Relaxed structures: Si/Si0.4375Ge0.5625 on Si0.75Ge0.25(001)

Each layer is strained to the substrate's lattice, and an alloy is one quasirandom cell.

A superlattice of the two layers (Ge27Si69), relaxed in r2SCAN:
96
Lattice="7.7584 0 0 0 7.7584 0 0 0 32.9412" pbc="T T T"
Si 3.88 0.015 0.691
Si 3.885 3.867 0.673
Si 7.753 3.886 0.668
Si 0 7.753 0.677
Si 1.939 3.882 2.011
Si 5.82 3.882 2.021
Si 1.938 7.757 2.026
Si 5.821 7.757 2.028
Si 1.938 1.943 3.365
Si 5.821 1.942 3.368
Si 1.94 5.816 3.368
Si 5.819 5.818 3.372
Si 0.001 1.941 4.716
Si 3.879 1.94 4.713
Si 0.001 5.818 4.716
Si 3.879 5.819 4.716
Si 0.001 0 6.062
Si 3.879 0.001 6.061
Si 0 3.88 6.063
Si 3.879 3.879 6.062
Si 1.94 0 7.409
Si 5.819 0 7.409
Si 1.94 3.879 7.409
Si 5.819 3.879 7.409
Si 1.94 1.94 8.755
Si 5.818 1.941 8.756
Si 1.94 5.819 8.755
Si 5.818 5.818 8.756
Si 0.001 1.941 10.101
Si 3.878 1.942 10.102
Si 0.001 5.818 10.102
Si 3.878 5.817 10.103
Si 0 0.001 11.445
Si 3.879 0.001 11.444
Si 0.002 3.878 11.45
Si 3.877 3.878 11.454
Si 1.94 0.001 12.789
Si 5.818 0.001 12.789
Si 1.937 3.878 12.805
Si 5.821 3.878 12.795
Si 1.939 1.93 14.148
Si 5.818 1.936 14.14
Si 1.936 5.827 14.142
Si 5.822 5.822 14.133
Si 3.883 1.936 15.485
Si 7.754 1.911 15.489
Si 3.882 5.822 15.47
Si 7.754 5.845 15.486
Ge -0.001 3.878 16.845
Ge 3.879 3.886 16.864
Ge 3.904 7.751 16.875
Si 7.735 7.757 16.864
Ge 1.929 3.899 18.306
Ge 5.829 3.897 18.305
Ge 1.908 7.739 18.271
Si 5.849 7.739 18.261
Ge 1.933 1.929 19.726
Ge 5.827 1.895 19.694
Si 1.906 5.83 19.689
Si 5.854 5.858 19.659
Ge 3.887 5.831 21.024
Si 7.751 5.853 21.049
Si 3.889 1.925 21.084
Si 7.751 1.907 21.108
Ge 7.728 3.894 22.431
Ge 3.88 0.012 22.491
Ge 3.911 3.864 22.461
Si 7.757 7.743 22.46
Si 1.906 7.734 23.841
Si 5.851 7.736 23.841
Ge 1.927 3.9 23.869
Si 5.833 3.901 23.867
Ge 5.858 1.931 25.23
Si 5.829 5.827 25.202
Si 1.929 5.855 25.23
Ge 1.899 1.897 25.26
Ge 3.887 5.834 26.59
Ge 7.75 5.855 26.623
Ge 3.888 1.926 26.652
Si 7.748 1.906 26.68
Ge 0 3.866 28.026
Si 7.727 0.012 28.059
Ge 3.879 3.898 28.051
Ge 3.911 7.741 28.087
Ge 1.929 3.905 29.485
Ge 5.829 3.903 29.484
Ge 1.904 7.737 29.461
Si 5.853 7.735 29.471
Ge 1.937 1.936 30.906
Ge 5.823 1.909 30.884
Si 1.904 5.827 30.88
Si 5.856 5.847 30.862
Ge 3.883 5.83 32.229
Si 3.885 1.931 32.281
Si 7.754 1.936 32.289
Si 7.755 5.826 32.25
